Relaxed structures from a DFT study of an adlayer of SiH on Si-terminated TaSi2(10-12)

They can include metastable forms and reference structures, such as a clean host or a free molecule. Learned potentials proposed many of the starting structures, and made any amorphous part.

A slab (HSi61Ta27), relaxed in rev-vdW-DF2 with the first 45 atoms held:
89
Lattice="14.3049 0 0 -4.6427 10.6756 0 0 0 25" pbc="T T F"
Si 10.787 1.638 6
Si 6.519 2.264 6.038
Si -0.298 5.197 6
Si 9.74 5.822 6.038
Si 2.923 8.755 6
Si -1.344 9.381 6.038
Si 13.721 0.529 6.488
Si 2.636 4.087 6.488
Si 5.857 7.646 6.488
Ta 8.317 0.564 6.88
Si 4.068 1.101 6.86
Ta 11.538 4.123 6.88
Si 7.289 4.66 6.86
Ta 0.454 7.681 6.88
Si 10.509 8.218 6.86
Ta 0.257 3.004 7.31
Ta 3.478 6.563 7.31
Ta 6.698 10.121 7.31
Ta 1.67 0.107 7.74
Ta 4.891 3.665 7.74
Ta 8.112 7.224 7.74
Si 9.069 3.049 7.759
Si -2.015 6.607 7.759
Si 1.205 10.166 7.759
Si 12.182 1.921 8.132
Si 1.098 5.48 8.132
Si 4.319 9.038 8.132
Si 6.761 2.045 8.581
Si 2.493 2.671 8.62
Si 9.981 5.604 8.581
Si 5.714 6.229 8.62
Si -1.103 9.162 8.581
Si 8.935 9.788 8.62
Si 9.695 0.936 9.069
Si -1.389 4.494 9.069
Si 1.831 8.053 9.069
Si 0.042 1.508 9.442
Si 3.263 5.067 9.442
Si 6.483 8.625 9.442
Ta 4.291 0.971 9.461
Ta 7.512 4.53 9.461
Ta 10.733 8.088 9.461
Ta 10.536 3.411 9.891
Ta -0.548 6.97 9.891
Ta 2.672 10.528 9.891
Si 5.046 3.445 10.309
Ta 0.864 4.065 10.3
Si 8.263 7.007 10.316
Ta 4.074 7.628 10.29
Si -2.802 10.572 10.31
Ta 11.959 0.51 10.352
Si 8.182 2.329 10.702
Si 11.412 5.88 10.688
Si 0.314 9.441 10.698
Si 12.761 3.087 11.184
Si 1.69 6.635 11.168
Si 9.2 9.585 11.167
Si 4.914 10.206 11.174
Si 2.717 2.465 11.258
Si 5.926 6.026 11.258
Si 5.648 1.365 11.712
Si 8.868 4.921 11.715
Si -2.211 8.459 11.727
Ta 0.302 1.452 12
Ta 3.509 4.97 12.026
Ta 6.741 8.53 12.037
Si 10.382 1.933 12.219
Si -0.683 5.494 12.208
Si 2.541 9.044 12.199
Ta 3.326 0.228 12.4
Ta 6.53 3.789 12.381
Ta 9.746 7.359 12.387
Ta 7.911 0.91 12.84
Ta 11.129 4.478 12.834
Ta 0.042 8.034 12.843
Si 1.113 3.847 12.943
Si 4.357 7.384 12.93
Si 12.267 0.362 13.009
Si -3.717 9.847 13.22
Si 4.145 2.661 13.253
Si 7.367 6.189 13.268
Si 12.8 2.7 13.616
Si 8.86 3.314 13.62
Si 1.682 6.212 13.572
Si -2.218 6.858 13.622
Si 4.906 9.762 13.579
Si 1.004 10.427 13.61
Si 8.448 9.006 14.055
H 8.124 8.95 15.517

A slab (HSi61Ta27), relaxed in rev-vdW-DF2 with the first 45 atoms held:
89
Lattice="14.3049 0 0 -4.6427 10.6756 0 0 0 25" pbc="T T F"
Si 10.787 1.638 6
Si 6.519 2.264 6.038
Si -0.298 5.197 6
Si 9.74 5.822 6.038
Si 2.923 8.755 6
Si -1.344 9.381 6.038
Si 13.721 0.529 6.488
Si 2.636 4.087 6.488
Si 5.857 7.646 6.488
Ta 8.317 0.564 6.88
Si 4.068 1.101 6.86
Ta 11.538 4.123 6.88
Si 7.289 4.66 6.86
Ta 0.454 7.681 6.88
Si 10.509 8.218 6.86
Ta 0.257 3.004 7.31
Ta 3.478 6.563 7.31
Ta 6.698 10.121 7.31
Ta 1.67 0.107 7.74
Ta 4.891 3.665 7.74
Ta 8.112 7.224 7.74
Si 9.069 3.049 7.759
Si -2.015 6.607 7.759
Si 1.205 10.166 7.759
Si 12.182 1.921 8.132
Si 1.098 5.48 8.132
Si 4.319 9.038 8.132
Si 6.761 2.045 8.581
Si 2.493 2.671 8.62
Si 9.981 5.604 8.581
Si 5.714 6.229 8.62
Si -1.103 9.162 8.581
Si 8.935 9.788 8.62
Si 9.695 0.936 9.069
Si -1.389 4.494 9.069
Si 1.831 8.053 9.069
Si 0.042 1.508 9.442
Si 3.263 5.067 9.442
Si 6.483 8.625 9.442
Ta 4.291 0.971 9.461
Ta 7.512 4.53 9.461
Ta 10.733 8.088 9.461
Ta 10.536 3.411 9.891
Ta -0.548 6.97 9.891
Ta 2.672 10.528 9.891
Ta 11.951 0.505 10.324
Si 5.046 3.446 10.314
Ta 0.865 4.068 10.299
Si 8.261 7.014 10.328
Ta 4.074 7.624 10.283
Si -2.813 10.558 10.316
Si 8.182 2.329 10.698
Si 11.419 5.865 10.679
Si 0.315 9.442 10.695
Si 12.773 3.075 11.178
Si 1.691 6.634 11.169
Si 9.177 9.56 11.176
Si 4.907 10.204 11.169
Si 2.7 2.454 11.262
Si 5.932 6.044 11.294
Si 5.65 1.363 11.709
Si 8.87 4.926 11.714
Si -2.184 8.45 11.712
Ta 0.275 1.398 12.032
Ta 3.513 4.966 12.023
Ta 6.701 8.542 12.04
Si 10.394 1.925 12.211
Si -0.674 5.472 12.204
Si 2.534 9.048 12.194
Ta 3.331 0.224 12.393
Ta 6.538 3.789 12.399
Ta 9.811 7.343 12.385
Ta 7.909 0.916 12.838
Ta 11.138 4.471 12.829
Ta 0.06 8.027 12.841
Si 1.123 3.81 12.947
Si 4.305 7.389 12.918
Si 12.197 0.294 12.971
Si 4.154 2.657 13.243
Si -3.712 9.794 13.183
Si 7.406 6.194 13.344
Si 12.736 2.635 13.597
Si 8.876 3.299 13.62
Si 1.669 6.179 13.571
Si -2.179 6.84 13.627
Si 4.88 9.757 13.58
Si 1.006 10.425 13.614
Si 8.213 8.316 14.121
H 8.059 8.651 15.57

A slab (HSi61Ta27), relaxed in rev-vdW-DF2 with the first 45 atoms held:
89
Lattice="14.3049 0 0 -4.6427 10.6756 0 0 0 25" pbc="T T F"
Si 10.787 1.638 6
Si 6.519 2.264 6.038
Si -0.298 5.197 6
Si 9.74 5.822 6.038
Si 2.923 8.755 6
Si -1.344 9.381 6.038
Si 13.721 0.529 6.488
Si 2.636 4.087 6.488
Si 5.857 7.646 6.488
Ta 8.317 0.564 6.88
Si 4.068 1.101 6.86
Ta 11.538 4.123 6.88
Si 7.289 4.66 6.86
Ta 0.454 7.681 6.88
Si 10.509 8.218 6.86
Ta 0.257 3.004 7.31
Ta 3.478 6.563 7.31
Ta 6.698 10.121 7.31
Ta 1.67 0.107 7.74
Ta 4.891 3.665 7.74
Ta 8.112 7.224 7.74
Si 9.069 3.049 7.759
Si -2.015 6.607 7.759
Si 1.205 10.166 7.759
Si 12.182 1.921 8.132
Si 1.098 5.48 8.132
Si 4.319 9.038 8.132
Si 6.761 2.045 8.581
Si 2.493 2.671 8.62
Si 9.981 5.604 8.581
Si 5.714 6.229 8.62
Si -1.103 9.162 8.581
Si 8.935 9.788 8.62
Si 9.695 0.936 9.069
Si -1.389 4.494 9.069
Si 1.831 8.053 9.069
Si 0.042 1.508 9.442
Si 3.263 5.067 9.442
Si 6.483 8.625 9.442
Ta 4.291 0.971 9.461
Ta 7.512 4.53 9.461
Ta 10.733 8.088 9.461
Ta 10.536 3.411 9.891
Ta -0.548 6.97 9.891
Ta 2.672 10.528 9.891
Ta 11.944 0.518 10.298
Si 5.055 3.439 10.309
Ta 0.858 4.067 10.294
Si 8.268 7.005 10.316
Ta 4.09 7.631 10.302
Si -2.83 10.562 10.303
Si 8.171 2.33 10.703
Si 11.395 5.883 10.704
Si 0.31 9.441 10.713
Si 1.711 6.612 11.148
Si 2.701 2.474 11.224
Si 12.774 3.067 11.17
Si 4.911 10.193 11.165
Si 5.929 6.022 11.258
Si 9.137 9.584 11.262
Si -2.191 8.477 11.638
Si 5.631 1.349 11.736
Si 8.87 4.927 11.719
Ta 0.291 1.401 12.018
Ta 3.523 4.964 12.023
Ta 6.73 8.529 12.024
Si 10.39 1.923 12.208
Si -0.659 5.451 12.209
Si 2.518 9.033 12.191
Ta 3.285 0.255 12.415
Ta 6.543 3.789 12.389
Ta 9.77 7.368 12.402
Ta 7.904 0.911 12.841
Ta 11.133 4.457 12.845
Ta 0.067 7.977 12.828
Si 12.194 0.264 12.943
Si 1.148 3.785 12.941
Si 4.344 7.4 12.942
Si 4.127 2.704 13.224
Si 7.364 6.232 13.246
Si -3.628 9.8 13.268
Si 12.767 2.636 13.578
Si 8.864 3.316 13.625
Si 1.716 6.175 13.555
Si -2.236 6.873 13.554
Si 4.913 9.778 13.57
Si 1.013 10.411 13.699
Si -1.178 9.43 14.527
H -1.292 9.606 16.009

A slab (HSi61Ta27), relaxed in rev-vdW-DF2 with the first 45 atoms held:
89
Lattice="14.3049 0 0 -4.6427 10.6756 0 0 0 25" pbc="T T F"
Si 10.787 1.638 6
Si 6.519 2.264 6.038
Si -0.298 5.197 6
Si 9.74 5.822 6.038
Si 2.923 8.755 6
Si -1.344 9.381 6.038
Si 13.721 0.529 6.488
Si 2.636 4.087 6.488
Si 5.857 7.646 6.488
Ta 8.317 0.564 6.88
Si 4.068 1.101 6.86
Ta 11.538 4.123 6.88
Si 7.289 4.66 6.86
Ta 0.454 7.681 6.88
Si 10.509 8.218 6.86
Ta 0.257 3.004 7.31
Ta 3.478 6.563 7.31
Ta 6.698 10.121 7.31
Ta 1.67 0.107 7.74
Ta 4.891 3.665 7.74
Ta 8.112 7.224 7.74
Si 9.069 3.049 7.759
Si -2.015 6.607 7.759
Si 1.205 10.166 7.759
Si 12.182 1.921 8.132
Si 1.098 5.48 8.132
Si 4.319 9.038 8.132
Si 6.761 2.045 8.581
Si 2.493 2.671 8.62
Si 9.981 5.604 8.581
Si 5.714 6.229 8.62
Si -1.103 9.162 8.581
Si 8.935 9.788 8.62
Si 9.695 0.936 9.069
Si -1.389 4.494 9.069
Si 1.831 8.053 9.069
Si 0.042 1.508 9.442
Si 3.263 5.067 9.442
Si 6.483 8.625 9.442
Ta 4.291 0.971 9.461
Ta 7.512 4.53 9.461
Ta 10.733 8.088 9.461
Ta 10.536 3.411 9.891
Ta -0.548 6.97 9.891
Ta 2.672 10.528 9.891
Ta 11.942 0.508 10.294
Si 5.047 3.446 10.316
Ta 0.869 4.073 10.302
Si 8.254 7.003 10.303
Ta 4.08 7.635 10.298
Si -2.808 10.556 10.309
Si 8.174 2.324 10.704
Si 11.394 5.882 10.712
Si 0.308 9.447 10.703
Si 12.795 3.053 11.148
Si 1.69 6.634 11.166
Si 9.142 9.59 11.224
Si 4.91 10.184 11.171
Si 2.708 2.463 11.258
Si 5.917 6.026 11.263
Si 8.894 4.919 11.638
Si 5.649 1.368 11.719
Si -2.232 8.465 11.735
Ta 0.302 1.406 12.023
Ta 3.509 4.97 12.025
Ta 6.733 8.518 12.019
Si 10.425 1.893 12.209
Si -0.703 5.474 12.191
Si 2.527 9.04 12.208
Ta 3.322 0.231 12.389
Ta 6.55 3.809 12.402
Ta 9.727 7.372 12.414
Ta 7.913 0.898 12.845
Ta 11.151 4.42 12.828
Ta 0.041 8.028 12.841
Si 12.231 0.226 12.941
Si 1.123 3.841 12.942
Si 4.33 7.381 12.943
Si 4.144 2.674 13.246
Si -3.735 9.821 13.223
Si 7.457 6.24 13.268
Si 12.8 2.617 13.555
Si 8.848 3.316 13.554
Si 1.692 6.22 13.57
Si 4.903 9.752 13.578
Si 1 10.433 13.625
Si -2.208 6.852 13.699
Si 9.905 5.872 14.527
H 9.793 6.048 16.009

A slab (HSi61Ta27), relaxed in rev-vdW-DF2 with the first 45 atoms held:
89
Lattice="14.3049 0 0 -4.6427 10.6756 0 0 0 25" pbc="T T F"
Si 10.787 1.638 6
Si 6.519 2.264 6.038
Si -0.298 5.197 6
Si 9.74 5.822 6.038
Si 2.923 8.755 6
Si -1.344 9.381 6.038
Si 13.721 0.529 6.488
Si 2.636 4.087 6.488
Si 5.857 7.646 6.488
Ta 8.317 0.564 6.88
Si 4.068 1.101 6.86
Ta 11.538 4.123 6.88
Si 7.289 4.66 6.86
Ta 0.454 7.681 6.88
Si 10.509 8.218 6.86
Ta 0.257 3.004 7.31
Ta 3.478 6.563 7.31
Ta 6.698 10.121 7.31
Ta 1.67 0.107 7.74
Ta 4.891 3.665 7.74
Ta 8.112 7.224 7.74
Si 9.069 3.049 7.759
Si -2.015 6.607 7.759
Si 1.205 10.166 7.759
Si 12.182 1.921 8.132
Si 1.098 5.48 8.132
Si 4.319 9.038 8.132
Si 6.761 2.045 8.581
Si 2.493 2.671 8.62
Si 9.981 5.604 8.581
Si 5.714 6.229 8.62
Si -1.103 9.162 8.581
Si 8.935 9.788 8.62
Si 9.695 0.936 9.069
Si -1.389 4.494 9.069
Si 1.831 8.053 9.069
Si 0.042 1.508 9.442
Si 3.263 5.067 9.442
Si 6.483 8.625 9.442
Ta 4.291 0.971 9.461
Ta 7.512 4.53 9.461
Ta 10.733 8.088 9.461
Ta 10.536 3.411 9.891
Ta -0.548 6.97 9.891
Ta 2.672 10.528 9.891
Ta 11.954 0.52 10.3
Si 5.049 3.444 10.311
Ta 0.86 4.073 10.295
Si 8.27 7.018 10.308
Si -2.812 10.558 10.306
Ta 4.091 7.629 10.355
Si 8.181 2.317 10.695
Si 11.4 5.885 10.691
Si 0.313 9.441 10.697
Si 2.686 2.436 11.241
Si 12.78 3.078 11.156
Si 1.669 6.638 11.171
Si 9.168 9.572 11.238
Si 4.902 10.158 11.221
Si 5.918 6.035 11.312
Si 5.651 1.357 11.724
Si 8.879 4.894 11.686
Si -2.219 8.485 11.714
Ta 0.272 1.401 12.034
Ta 3.462 4.926 11.989
Ta 6.787 8.564 11.995
Si 10.388 1.976 12.174
Si -0.713 5.489 12.184
Si 2.499 9.087 12.225
Ta 3.321 0.225 12.388
Ta 6.54 3.783 12.384
Ta 9.777 7.334 12.382
Ta 7.928 0.93 12.846
Ta 11.122 4.492 12.836
Ta 0.035 8.033 12.836
Si 12.185 0.401 12.925
Si 1.107 3.833 12.931
Si 3.91 7.277 13.063
Si 4.133 2.662 13.228
Si 7.394 6.291 13.298
Si -3.73 9.768 13.251
Si 12.848 2.774 13.576
Si 8.857 3.332 13.633
Si 1.634 6.162 13.591
Si -2.223 6.89 13.622
Si 0.995 10.45 13.648
Si 5.337 10.166 13.668
Si 5.746 7.821 14.328
H 5.813 7.839 15.818

A slab (H3Si63Ta27), relaxed in rev-vdW-DF2 with the first 45 atoms held:
93
Lattice="14.3049 0 0 -4.6427 10.6756 0 0 0 25" pbc="T T F"
Si 10.787 1.638 6
Si 6.519 2.264 6.038
Si -0.298 5.197 6
Si 9.74 5.822 6.038
Si 2.923 8.755 6
Si -1.344 9.381 6.038
Si 13.721 0.529 6.488
Si 2.636 4.087 6.488
Si 5.857 7.646 6.488
Ta 8.317 0.564 6.88
Si 4.068 1.101 6.86
Ta 11.538 4.123 6.88
Si 7.289 4.66 6.86
Ta 0.454 7.681 6.88
Si 10.509 8.218 6.86
Ta 0.257 3.004 7.31
Ta 3.478 6.563 7.31
Ta 6.698 10.121 7.31
Ta 1.67 0.107 7.74
Ta 4.891 3.665 7.74
Ta 8.112 7.224 7.74
Si 9.069 3.049 7.759
Si -2.015 6.607 7.759
Si 1.205 10.166 7.759
Si 12.182 1.921 8.132
Si 1.098 5.48 8.132
Si 4.319 9.038 8.132
Si 6.761 2.045 8.581
Si 2.493 2.671 8.62
Si 9.981 5.604 8.581
Si 5.714 6.229 8.62
Si -1.103 9.162 8.581
Si 8.935 9.788 8.62
Si 9.695 0.936 9.069
Si -1.389 4.494 9.069
Si 1.831 8.053 9.069
Si 0.042 1.508 9.442
Si 3.263 5.067 9.442
Si 6.483 8.625 9.442
Ta 4.291 0.971 9.461
Ta 7.512 4.53 9.461
Ta 10.733 8.088 9.461
Ta 10.536 3.411 9.891
Ta -0.548 6.97 9.891
Ta 2.672 10.528 9.891
Ta 11.949 0.495 10.34
Si 5.057 3.466 10.31
Ta 0.865 4.053 10.34
Si 8.278 7.024 10.31
Ta 4.086 7.612 10.34
Si -2.807 10.583 10.31
Si 8.185 2.319 10.697
Si 11.405 5.877 10.697
Si 0.321 9.436 10.697
Si 2.785 2.485 11.178
Si 12.759 3.086 11.18
Si 6.006 6.043 11.177
Si 1.675 6.645 11.18
Si 9.227 9.602 11.177
Si 4.896 10.203 11.18
Si 5.645 1.33 11.708
Si 8.866 4.888 11.707
Si -2.218 8.447 11.707
Ta 0.321 1.466 12.008
Ta 3.541 5.025 12.007
Ta 6.762 8.583 12.008
Si 10.368 1.945 12.202
Si -0.717 5.504 12.202
Si 2.505 9.062 12.202
Ta 3.263 0.231 12.415
Ta 6.484 3.789 12.415
Ta 9.705 7.348 12.415
Ta 7.892 0.91 12.84
Ta 11.113 4.469 12.84
Ta 0.029 8.027 12.84
Si 12.243 0.384 12.997
Si 1.157 3.941 12.997
Si 4.381 7.5 12.996
Si 4.194 2.678 13.273
Si 7.413 6.235 13.272
Si -3.669 9.795 13.273
Si 12.82 2.709 13.608
Si 8.849 3.3 13.616
Si 1.733 6.266 13.608
Si -2.236 6.859 13.616
Si 4.955 9.825 13.608
Si 0.985 10.417 13.616
Si 2.046 1.957 14.065
Si 5.263 5.514 14.064
Si 8.487 9.074 14.064
H 1.667 1.86 15.512
H 4.885 5.419 15.513
H 8.108 8.977 15.512

A slab (H3Si63Ta27), relaxed in rev-vdW-DF2 with the first 45 atoms held:
93
Lattice="14.3049 0 0 -4.6427 10.6756 0 0 0 25" pbc="T T F"
Si 10.787 1.638 6
Si 6.519 2.264 6.038
Si -0.298 5.197 6
Si 9.74 5.822 6.038
Si 2.923 8.755 6
Si -1.344 9.381 6.038
Si 13.721 0.529 6.488
Si 2.636 4.087 6.488
Si 5.857 7.646 6.488
Ta 8.317 0.564 6.88
Si 4.068 1.101 6.86
Ta 11.538 4.123 6.88
Si 7.289 4.66 6.86
Ta 0.454 7.681 6.88
Si 10.509 8.218 6.86
Ta 0.257 3.004 7.31
Ta 3.478 6.563 7.31
Ta 6.698 10.121 7.31
Ta 1.67 0.107 7.74
Ta 4.891 3.665 7.74
Ta 8.112 7.224 7.74
Si 9.069 3.049 7.759
Si -2.015 6.607 7.759
Si 1.205 10.166 7.759
Si 12.182 1.921 8.132
Si 1.098 5.48 8.132
Si 4.319 9.038 8.132
Si 6.761 2.045 8.581
Si 2.493 2.671 8.62
Si 9.981 5.604 8.581
Si 5.714 6.229 8.62
Si -1.103 9.162 8.581
Si 8.935 9.788 8.62
Si 9.695 0.936 9.069
Si -1.389 4.494 9.069
Si 1.831 8.053 9.069
Si 0.042 1.508 9.442
Si 3.263 5.067 9.442
Si 6.483 8.625 9.442
Ta 4.291 0.971 9.461
Ta 7.512 4.53 9.461
Ta 10.733 8.088 9.461
Ta 10.536 3.411 9.891
Ta -0.548 6.97 9.891
Ta 2.672 10.528 9.891
Si 5.063 3.457 10.309
Ta 0.875 4.062 10.346
Si 8.254 7 10.301
Ta 4.068 7.624 10.286
Si -2.815 10.58 10.326
Ta 11.948 0.508 10.352
Si 8.176 2.33 10.7
Si 11.421 5.868 10.699
Si 0.324 9.435 10.694
Si 9.198 9.574 11.149
Si 2.762 2.475 11.16
Si 12.774 3.075 11.195
Si 1.68 6.623 11.168
Si 4.901 10.195 11.156
Si 5.937 6.037 11.276
Si -2.205 8.448 11.636
Si 5.65 1.34 11.722
Si 8.866 4.913 11.717
Ta 0.314 1.409 12.032
Ta 3.526 5.009 11.997
Ta 6.725 8.533 12.024
Si 10.365 1.941 12.199
Si -0.7 5.501 12.237
Si 2.521 9.042 12.191
Ta 3.318 0.243 12.427
Ta 6.528 3.787 12.406
Ta 9.713 7.346 12.365
Ta 7.905 0.922 12.839
Ta 11.131 4.46 12.843
Ta 0.036 8.059 12.848
Si 4.334 7.427 12.926
Si 12.209 0.313 13.026
Si 1.201 3.929 13.01
Si 4.124 2.737 13.216
Si 7.394 6.193 13.286
Si -3.78 9.757 13.362
Si 12.767 2.626 13.628
Si 8.873 3.326 13.638
Si 1.727 6.269 13.609
Si -2.295 6.909 13.617
Si 4.947 9.82 13.563
Si 1.051 10.422 13.662
Si 1.965 1.85 14.063
Si 8.373 8.893 14.074
Si -1.739 9.224 14.506
H 1.664 1.812 15.531
H 8.014 8.833 15.528
H -1.562 9.487 15.972

A slab (H3Si63Ta27), relaxed in rev-vdW-DF2 with the first 45 atoms held:
93
Lattice="14.3049 0 0 -4.6427 10.6756 0 0 0 25" pbc="T T F"
Si 10.787 1.638 6
Si 6.519 2.264 6.038
Si -0.298 5.197 6
Si 9.74 5.822 6.038
Si 2.923 8.755 6
Si -1.344 9.381 6.038
Si 13.721 0.529 6.488
Si 2.636 4.087 6.488
Si 5.857 7.646 6.488
Ta 8.317 0.564 6.88
Si 4.068 1.101 6.86
Ta 11.538 4.123 6.88
Si 7.289 4.66 6.86
Ta 0.454 7.681 6.88
Si 10.509 8.218 6.86
Ta 0.257 3.004 7.31
Ta 3.478 6.563 7.31
Ta 6.698 10.121 7.31
Ta 1.67 0.107 7.74
Ta 4.891 3.665 7.74
Ta 8.112 7.224 7.74
Si 9.069 3.049 7.759
Si -2.015 6.607 7.759
Si 1.205 10.166 7.759
Si 12.182 1.921 8.132
Si 1.098 5.48 8.132
Si 4.319 9.038 8.132
Si 6.761 2.045 8.581
Si 2.493 2.671 8.62
Si 9.981 5.604 8.581
Si 5.714 6.229 8.62
Si -1.103 9.162 8.581
Si 8.935 9.788 8.62
Si 9.695 0.936 9.069
Si -1.389 4.494 9.069
Si 1.831 8.053 9.069
Si 0.042 1.508 9.442
Si 3.263 5.067 9.442
Si 6.483 8.625 9.442
Ta 4.291 0.971 9.461
Ta 7.512 4.53 9.461
Ta 10.733 8.088 9.461
Ta 10.536 3.411 9.891
Ta -0.548 6.97 9.891
Ta 2.672 10.528 9.891
Ta 11.951 0.506 10.34
Si 5.058 3.455 10.314
Ta 0.876 4.063 10.349
Si 8.255 7.016 10.297
Ta 4.069 7.62 10.286
Si -2.797 10.578 10.316
Si 8.178 2.322 10.707
Si 11.41 5.878 10.707
Si 0.319 9.434 10.695
Si 2.77 2.468 11.163
Si 12.775 3.086 11.17
Si 5.936 6.031 11.246
Si 1.67 6.636 11.18
Si 9.221 9.616 11.183
Si 4.916 10.174 11.159
Si 8.886 4.922 11.639
Si 5.65 1.342 11.726
Si -2.237 8.45 11.747
Ta 0.305 1.461 11.977
Ta 3.525 5.008 11.998
Ta 6.771 8.516 12.07
Si 10.402 1.899 12.201
Si -0.732 5.487 12.207
Si 2.524 9.041 12.191
Ta 3.3 0.238 12.423
Ta 6.534 3.801 12.409
Ta 9.704 7.359 12.394
Ta 7.904 0.89 12.846
Ta 11.133 4.423 12.831
Ta 0.027 8.029 12.841
Si 4.33 7.404 12.929
Si 12.258 0.329 13.018
Si 1.182 3.922 13.016
Si 4.112 2.724 13.229
Si 7.386 6.193 13.3
Si -3.675 9.89 13.302
Si 8.848 3.299 13.547
Si 12.813 2.635 13.602
Si 1.708 6.246 13.608
Si 4.943 9.787 13.57
Si 1.016 10.406 13.626
Si -2.229 6.852 13.706
Si 1.919 1.833 14.049
Si 8.554 9.002 14.098
Si 9.868 5.926 14.521
H 1.571 1.792 15.505
H 8.217 8.86 15.552
H 9.759 6.092 16.006

A slab (H6Si66Ta27), relaxed in rev-vdW-DF2 with the first 45 atoms held:
99
Lattice="14.3049 0 0 -4.6427 10.6756 0 0 0 25" pbc="T T F"
Si 10.787 1.638 6
Si 6.519 2.264 6.038
Si -0.298 5.197 6
Si 9.74 5.822 6.038
Si 2.923 8.755 6
Si -1.344 9.381 6.038
Si 13.721 0.529 6.488
Si 2.636 4.087 6.488
Si 5.857 7.646 6.488
Ta 8.317 0.564 6.88
Si 4.068 1.101 6.86
Ta 11.538 4.123 6.88
Si 7.289 4.66 6.86
Ta 0.454 7.681 6.88
Si 10.509 8.218 6.86
Ta 0.257 3.004 7.31
Ta 3.478 6.563 7.31
Ta 6.698 10.121 7.31
Ta 1.67 0.107 7.74
Ta 4.891 3.665 7.74
Ta 8.112 7.224 7.74
Si 9.069 3.049 7.759
Si -2.015 6.607 7.759
Si 1.205 10.166 7.759
Si 12.182 1.921 8.132
Si 1.098 5.48 8.132
Si 4.319 9.038 8.132
Si 6.761 2.045 8.581
Si 2.493 2.671 8.62
Si 9.981 5.604 8.581
Si 5.714 6.229 8.62
Si -1.103 9.162 8.581
Si 8.935 9.788 8.62
Si 9.695 0.936 9.069
Si -1.389 4.494 9.069
Si 1.831 8.053 9.069
Si 0.042 1.508 9.442
Si 3.263 5.067 9.442
Si 6.483 8.625 9.442
Ta 4.291 0.971 9.461
Ta 7.512 4.53 9.461
Ta 10.733 8.088 9.461
Ta 10.536 3.411 9.891
Ta -0.548 6.97 9.891
Ta 2.672 10.528 9.891
Ta 11.948 0.508 10.341
Si 5.04 3.454 10.31
Ta 0.863 4.067 10.341
Si 8.261 7.013 10.31
Ta 4.084 7.625 10.341
Si -2.824 10.571 10.31
Si 8.197 2.309 10.695
Si 11.417 5.868 10.695
Si 0.333 9.426 10.695
Si 2.752 2.46 11.146
Si 5.973 6.019 11.146
Si 9.194 9.577 11.146
Si 12.772 3.071 11.179
Si 1.688 6.629 11.179
Si 4.909 10.188 11.179
Si 5.657 1.327 11.639
Si 8.877 4.886 11.639
Si -2.207 8.444 11.639
Ta 0.306 1.41 12.018
Ta 3.526 4.968 12.018
Ta 6.747 8.527 12.019
Si 10.39 1.948 12.22
Si -0.694 5.507 12.22
Si 2.526 9.065 12.22
Ta 3.277 0.219 12.402
Ta 6.497 3.777 12.402
Ta 9.718 7.336 12.402
Ta 7.914 0.966 12.867
Ta 11.135 4.525 12.866
Ta 0.051 8.084 12.866
Si 12.243 0.342 13.014
Si 1.158 3.9 13.015
Si 4.379 7.457 13.015
Si 4.058 2.676 13.35
Si -3.805 9.794 13.35
Si 7.278 6.234 13.35
Si 12.803 2.682 13.612
Si 8.834 3.363 13.642
Si 1.718 6.24 13.612
Si -2.25 6.921 13.642
Si 4.937 9.797 13.612
Si 0.971 10.48 13.642
Si 1.918 1.782 14.083
Si 5.139 5.34 14.084
Si 8.36 8.9 14.083
Si 6.068 2.083 14.536
Si 9.289 5.641 14.536
Si -1.795 9.2 14.536
H 1.579 1.709 15.544
H 4.799 5.267 15.544
H 8.021 8.827 15.543
H 6.275 2.359 15.998
H 9.495 5.917 15.997
H -1.589 9.476 15.998
